Relaxed surfaces of KEr2CuS4 (Cmcm)

Miller indices refer to the conventional cell with roughly a = 3.9 Å, b = 13.3 Å, c = 13.6 Å. A slab's termination, or an adsorbate's site, needn't be the most stable one. Unless it was free, the lattice is the bulk crystal's, which may come from another functional.

A (130) slab (8 Cu, 16 Er, 8 K and 32 S atoms), relaxed in r2SCAN:
64
Lattice="8.8813 0 0 0 13.5844 0 0 0 27.3639" pbc="T T F"
Cu 1.644 10.188 8.309
K 5.155 10.188 8.269
S 8.274 10.188 8.434
S 2.592 8.165 8.46
S 2.592 12.212 8.46
Er 0.068 7.697 9.194
Er 0.068 12.679 9.194
S 6.299 6.835 9.392
S 6.299 13.542 9.392
Er 3.708 0.744 9.672
S 4.209 3.396 9.728
Er 3.708 6.048 9.672
S 1.088 1.474 9.873
K 7.36 3.396 9.941
S 1.088 5.318 9.873
Cu 2.09 3.396 10.693
Cu 7.939 10.188 10.757
K 2.669 10.188 11.288
S 5.704 10.188 11.379
S 0.089 8.337 11.697
S 0.089 12.039 11.697
Er 6.361 7.658 11.949
Er 6.361 12.719 11.949
S 3.712 0.009 12.223
S 3.712 6.784 12.223
Er 1.064 0.895 12.47
Er 1.064 5.897 12.47
S 7.385 1.513 12.792
S 7.385 5.279 12.792
S 1.755 3.396 13.026
K 4.815 3.396 12.955
Cu 8.39 3.396 13.677
Cu 5.33 10.188 13.687
S 3.083 10.188 14.337
K 0.024 10.188 14.409
S 6.335 8.306 14.572
S 6.335 12.071 14.572
Er 3.774 7.688 14.894
Er 3.774 12.689 14.894
S 1.126 6.801 15.141
S 1.126 13.576 15.141
Er 7.359 0.865 15.415
Er 7.359 5.927 15.415
S 4.749 1.545 15.667
S 4.749 5.247 15.667
S 8.015 3.396 15.985
K 2.17 3.396 16.076
Cu 5.781 3.396 16.607
Cu 2.748 10.188 16.671
K 6.36 10.188 17.423
S 3.75 8.266 17.491
S 3.75 12.11 17.491
S 0.629 10.188 17.636
Er 1.131 7.536 17.692
Er 1.131 12.84 17.692
S 7.42 0.043 17.971
S 7.42 6.75 17.971
Er 4.77 0.905 18.17
Er 4.77 5.887 18.17
S 2.247 1.373 18.903
S 5.446 3.396 18.93
S 2.247 5.419 18.903
Cu 3.194 3.396 19.055
K 8.565 3.396 19.095

A (130) slab (8 Cu, 16 Er, 8 K and 32 S atoms), relaxed in r2SCAN with the first 26 atoms held:
64
Lattice="8.8813 0 0 0 13.5844 0 0 0 26.8313" pbc="T T F"
K 2.616 10.188 11.249
S 5.697 10.188 11.355
S 0.047 8.29 11.594
S 0.047 12.086 11.594
Er 6.348 7.65 11.928
Er 6.348 12.727 11.928
S 3.712 0 12.214
S 3.712 6.792 12.214
Er 1.075 0.858 12.499
Er 1.075 5.935 12.499
S 7.376 1.498 12.833
S 7.376 5.294 12.833
S 1.726 3.396 13.072
K 4.807 3.396 13.178
Cu 8.373 3.396 13.711
Cu 5.347 10.188 13.653
K 0.031 10.188 14.186
S 3.112 10.188 14.292
S 6.344 8.29 14.531
S 6.344 12.086 14.531
Er 3.763 7.65 14.865
Er 3.763 12.727 14.865
S 1.127 0 15.15
S 1.127 6.792 15.15
Er 7.372 0.858 15.436
Er 7.372 5.935 15.436
Cu 1.57 10.188 8.24
K 5.101 10.188 8.261
S 8.206 10.188 8.339
S 2.531 8.181 8.389
S 2.531 12.195 8.389
Cu 1.853 3.396 9.007
Er 8.861 7.703 9.094
Er 8.861 12.673 9.094
S 6.238 6.824 9.324
S 6.238 13.553 9.324
S 4.134 3.396 9.442
Er 3.662 0.637 9.638
Er 3.662 6.156 9.638
S 1.02 1.466 9.776
S 1.02 5.326 9.776
K 7.306 3.396 10.122
Cu 7.911 10.188 10.681
Cu 2.733 3.396 11.176
S 4.756 1.547 15.644
S 4.756 5.245 15.644
S 8.067 3.396 15.973
K 2.231 3.396 16.467
Cu 5.825 3.396 16.602
Cu 2.747 10.188 16.632
S 3.781 8.27 17.397
S 3.781 12.107 17.397
K 6.379 10.188 17.456
S 0.632 10.188 17.59
Er 1.143 7.56 17.73
Er 1.143 12.816 17.73
S 7.403 0 17.925
S 7.403 6.792 17.925
Er 4.723 0.953 18.201
Er 4.723 5.84 18.201
S 2.233 1.241 18.921
S 5.476 3.396 18.865
S 2.233 5.552 18.921
K 8.655 3.396 19.222

A (001) slab (2 Cu, 4 Er, 2 K and 8 S atoms), relaxed in r2SCAN with the first 6 atoms held:
16
Lattice="3.9121 0 0 1.9561 6.6665 0 0 0 27.2463" pbc="T T F"
S 0 0 11.176
Er 1.956 1.79 12.034
S 3.912 3.506 12.674
S 1.956 0.923 14.572
Cu 3.912 2.178 14.572
K 1.956 5.207 14.572
S 3.912 5.699 7.71
K 3.912 1.408 7.938
Cu 1.956 4.753 8.055
S 1.956 3.125 9.659
Er 3.912 4.882 10.298
S 3.912 3.507 16.412
Er 1.956 1.79 17.193
S 3.912 0.023 17.98
Er 3.912 4.786 18.612
S 1.956 3.302 19.453

A (131) slab (8 Cu, 16 Er, 8 K and 32 S atoms), relaxed in r2SCAN with the first 24 atoms held:
64
Lattice="8.8813 0 0 2.5849 13.8981 0 0 0 27.2738" pbc="T T F"
S 1.726 1.897 11.518
Er 1.075 4.499 11.494
K 4.807 1.875 11.621
S 7.376 3.803 11.685
S 8.928 10.704 11.909
Cu 8.373 1.762 12.142
Er 6.348 11.259 12.371
S 3.712 12.037 12.831
Er 9.957 12.815 13.291
Cu 5.347 8.413 13.52
S 7.376 13.37 13.753
S 6.344 6.373 13.977
K 8.912 8.301 14.041
S 3.112 8.278 14.145
Er 3.763 5.676 14.169
S 1.127 4.777 14.266
S 8.023 1.277 14.388
Er 7.372 3.879 14.364
K 2.223 1.254 14.491
S 4.791 3.182 14.555
S 6.344 10.083 14.779
Cu 5.788 1.142 15.012
Er 3.763 10.638 15.241
S 10.008 11.416 15.701
S 2.571 7.617 7.964
K 5.144 9.581 8.211
Cu 10.501 9.614 8.253
S 4.237 2.812 8.378
S 8.255 9.579 8.376
K 7.243 2.942 8.592
S 6.321 6.13 8.631
Er 8.963 6.968 8.609
S 1.077 4.493 8.835
Er 3.727 5.297 8.751
S 2.584 11.545 8.843
Cu 2.394 2.659 9.532
Er 8.921 11.858 9.619
S 6.282 12.608 10.06
Er 3.735 13.281 10.5
Cu 7.921 9.059 10.63
S 7.425 0.113 10.839
S 8.969 7.053 11.191
K 2.669 8.941 11.163
Er 6.365 6.318 11.306
S 5.699 8.913 11.27
S 3.697 5.464 11.429
Er 7.372 12.214 16.202
Cu 2.691 7.731 16.359
S 4.749 12.807 16.696
S 3.762 5.741 16.84
Er 1.152 4.996 16.925
S 7.444 4.17 17.049
Er 4.815 3.312 17.113
K 6.418 7.565 17.092
S 5.459 0.701 17.29
Cu 3.24 0.743 17.437
S 9.522 7.575 17.395
S 3.785 9.352 17.562
K 8.519 0.716 17.764
S 2.275 2.711 17.767
Er 10.043 10.152 18.075
S 7.426 10.792 18.471
Er 4.759 11.297 18.791
S 2.432 11.787 19.672

A (011) slab (6 Cu, 12 Er, 6 K and 24 S atoms), relaxed in r2SCAN with the first 23 atoms held:
48
Lattice="3.9121 0 0 0 19.0343 0 0 0 30.4622" pbc="T T F"
Er 0 15.875 12.391
Cu 1.956 10.059 12.538
S 1.956 7.775 12.92
K 0 1.046 13.051
S 1.956 17.534 13.167
S 0 10.939 13.434
Er 1.956 5.134 13.592
Er 0 8.52 14.593
S 1.956 2.715 14.751
S 0 15.154 15.018
K 1.956 12.608 15.134
S 0 5.879 15.265
Cu 0 3.594 15.647
Er 1.956 16.813 15.794
S 1.956 9.162 16.471
S 0 18.679 16.471
Er 1.956 1.511 17.148
Cu 0 14.729 17.295
S 0 12.444 17.677
K 1.956 5.715 17.808
S 0 3.17 17.924
S 1.956 15.609 18.191
Er 0 9.804 18.35
Cu 0 5.256 8.024
S 0 2.947 8.134
S 1.956 6.201 8.493
Er 0 0.619 9.27
Er 1.956 3.939 9.766
S 0 17.133 9.893
K 0 8.041 10.177
S 1.956 10.672 10.243
S 1.956 1.279 10.742
Cu 1.956 17.928 10.86
Er 0 12.118 11.178
S 0 4.46 11.724
S 1.956 14.053 11.72
S 0 7.329 19.504
Er 1.956 13.217 19.503
S 1.956 0.804 19.941
S 1.956 10.448 20.042
K 0 16.98 20.108
Er 0 2.526 20.393
Cu 1.956 8.203 20.52
S 0 13.731 21.169
S 1.956 4.213 21.376
Er 0 6.258 21.811
K 0 10.734 22.408
S 1.956 7.692 22.778
